Relaxed structures: Mg2FeGa3

One point defect at a time was put into Mg2FeGa3: Mg vacancy; Mg-on-Fe antisite. The perfect cell has 36 atoms. Its lattice was held, and the atoms relaxed.

Mg2FeGa3 (P63/mmc), spin-polarized, relaxed in r2SCAN+rVV10:
{"group": "P6_3/mmc", "cell": {"a": 5.229, "c": 8.199}, "sites": [["Fe", "2a", 0, 0, 0], ["Ga", "6h", 0.1655, 0.331, 0.25], ["Mg", "4f", "1/3", "2/3", 0.5509]]}

A neutral Mg-on-Fe antisite in Mg2FeGa3 (P63/mmc), 36-atom cell, spin-polarized, relaxed in r2SCAN:
{"group": "R-3", "cell": {"a": 9.093, "c": 24.665}, "sites": [["Fe", "3b", 0, 0, 0.5], ["Fe", "6c", 0, 0, 0.1677], ["Fe", "6c", 0, 0, 0.3334], ["Ga", "18f", 0.0002, 0.165, 0.2503], ["Ga", "18f", 0.0005, 0.8298, 0.0888], ["Ga", "18f", 0.0008, 0.8356, 0.4167], ["Mg", "3a", 0, 0, 0], ["Mg", "18f", 0, 0.6601, 0.9829], ["Mg", "18f", 0.0002, 0.6628, 0.1847]]}

A neutral Mg-on-Fe antisite in Mg2FeGa3 (P63/mmc), 36-atom cell, spin-polarized, relaxed in PBEsol:
{"group": "R-3", "cell": {"a": 9.019, "c": 24.203}, "sites": [["Fe", "3b", 0, 0, 0.5], ["Fe", "6c", 0, 0, 0.17], ["Fe", "6c", 0, 0, 0.3338], ["Ga", "18f", 0.0001, 0.164, 0.4166], ["Ga", "18f", 0.0002, 0.8355, 0.2512], ["Ga", "18f", 0.0019, 0.8324, 0.9094], ["Mg", "3a", 0, 0, 0], ["Mg", "18f", 0.0004, 0.3423, 0.983], ["Mg", "18f", 0.001, 0.3389, 0.1848]]}

A neutral Mg-on-Fe antisite in Mg2FeGa3 (P63/mmc), 36-atom cell, spin-polarized, relaxed in r2SCAN+rVV10:
{"group": "R-3", "cell": {"a": 9.057, "c": 24.597}, "sites": [["Fe", "3b", 0, 0, 0.5], ["Fe", "6c", 0, 0, 0.1677], ["Fe", "6c", 0, 0, 0.3334], ["Ga", "18f", 0.0001, 0.165, 0.2503], ["Ga", "18f", 0.0004, 0.8298, 0.0888], ["Ga", "18f", 0.0009, 0.8355, 0.4167], ["Mg", "3a", 0, 0, 0], ["Mg", "18f", 0, 0.6601, 0.9829], ["Mg", "18f", 0.0003, 0.663, 0.1848]]}
